Computed properties of AuHg2InS4 (Cm)

This crystal was modelled from AgHg2InS4 (Cm; itself a constructed crystal) by replacing Ag by Au.

The geometry is from r2SCAN (VASP, 500 eV cutoff) under symmetry constraints. Single-point runs followed with the hybrid r2SCAN0 (VASP). Values from PBEsol (VASP) follow a separate relaxation.

Computing times, on virtual CPUs of a shared Intel Xeon server
Method | k-points | One run
r2SCAN (VASP) | 7×4×7 | 2.7 min on 16 CPUs
PBEsol (VASP) | 7×4×7 | 2.9 min on 2 CPUs
r2SCAN+D4 (VASP) | 7×4×7 | 8 min on 2 CPUs
TASK (VASP) | 7×4×7 | 22 min on 2 CPUs
r2SCAN0 (VASP) | 4×3×4 | 6.8 min on 16 CPUs
HSE06 (VASP) | 4×3×4 | 16 min on 16 CPUs
One run is the wall time to compute the 8-atom cell from scratch, at fixed geometry with those k-points, plus any analysis of its bands, orbitals and charges, which differs between methods. Semilocal runs correct the energies, forces and stresses of HSE06 (VASP) for a coarse k-mesh, and a single run's time leaves them out.

Spin-orbit coupling is left out of the properties listed below, though the crystal holds Hg. The formation energy's elemental references include the S8 molecule. Optical values are for the mean permittivity over polarisations, from direct transitions, broadened by 0.1 eV or more, and lack excitons, local fields and phonons. They have a k-mesh of their own (10×6×10), which can leave them a few per cent off. In tests on known crystals, the index and extinction at 193 nm were typically 0.1 off, and at times 0.6. r2SCAN0 is a global hybrid on r2SCAN. r2SCAN0 typically makes a semiconductor's gap 0.7 eV too wide.

Property | Method and value
Band gap (eV) | r2SCAN gives 0.00, r2SCAN0 gives 0.78, PBEsol gives 0.00
Formation energy (eV/atom) | r2SCAN gives −0.294, PBEsol gives −0.223
Volume per atom (Å³) | r2SCAN gives 25.36, PBEsol gives 24.58
Reflectance at 589 nm (%) | r2SCAN gives 24.1, PBEsol gives 28.2
Refractive index at 589 nm | r2SCAN gives 2.81, PBEsol gives 3.09
Extinction coefficient at 193 nm | r2SCAN gives 1.39, PBEsol gives 1.75

It has no band gap in r2SCAN.

At 0 K, the machine-learned potential PET-MAD-S 1.6 finds a vibration that is very soft or unstable.

{"space_group": "Cm (No. 8)", "abc_angstrom": [15.371, 4.125, 7.243], "angles": [90, 117.91, 90], "sites": [["S", "2a", 0.0446, 0, 0.6945], ["S", "2a", 0.315, 0, 0.2808], ["S", "2a", 0.5721, 0, 0.2237], ["S", "2a", 0.8156, 0, 0.8115], ["Au", "2a", 0.9864, 0, 0.0607], ["In", "2a", 0.499, 0, 0.4627], ["Hg", "2a", 0.2303, 0, 0.8534], ["Hg", "2a", 0.7651, 0, 0.4253]]}